Relaxed structures: SrPbAsI

Hydrostatic pressure was applied to SrPbAsI. The atoms and the lattice relaxed at each pressure.

SrPbAsI (Pmm2), unstable to distortion according to a learned potential, relaxed in PBEsol (Quantum ESPRESSO):
{"group": "Pmm2", "cell": {"a": 4.329, "b": 5.101, "c": 8.09}, "sites": [["As", "1c", 0.5, 0, 0.3049], ["I", "1b", 0, 0.5, 0.8257], ["Pb", "1a", 0, 0, 0.5206], ["Sr", "1d", 0.5, 0.5, 0.1126]]}

SrPbAsI (Pmm2), at 0.5 GPa, relaxed in PBEsol (Quantum ESPRESSO):
{"group": "Pmm2", "cell": {"a": 4.288, "b": 5.056, "c": 8.029}, "sites": [["As", "1c", 0.5, 0, 0.3052], ["I", "1b", 0, 0.5, 0.823], ["Pb", "1a", 0, 0, 0.5233], ["Sr", "1d", 0.5, 0.5, 0.1123]]}

SrPbAsI (Pmm2), at 1 GPa, relaxed in PBEsol (Quantum ESPRESSO):
{"group": "Pmm2", "cell": {"a": 4.249, "b": 5.013, "c": 7.99}, "sites": [["As", "1c", 0.5, 0, 0.3054], ["I", "1b", 0, 0.5, 0.8211], ["Pb", "1a", 0, 0, 0.5253], ["Sr", "1d", 0.5, 0.5, 0.112]]}

SrPbAsI (Pmm2), at 1.5 GPa, relaxed in PBEsol (Quantum ESPRESSO):
{"group": "Pmm2", "cell": {"a": 4.211, "b": 4.957, "c": 7.985}, "sites": [["As", "1c", 0.5, 0, 0.306], ["I", "1b", 0, 0.5, 0.82], ["Pb", "1a", 0, 0, 0.5265], ["Sr", "1d", 0.5, 0.5, 0.1113]]}

SrPbAsI (Pmm2), at 2 GPa, relaxed in PBEsol (Quantum ESPRESSO):
{"group": "Pmm2", "cell": {"a": 4.176, "b": 4.89, "c": 8.005}, "sites": [["As", "1c", 0.5, 0, 0.3069], ["I", "1b", 0, 0.5, 0.8196], ["Pb", "1a", 0, 0, 0.5272], ["Sr", "1d", 0.5, 0.5, 0.1101]]}
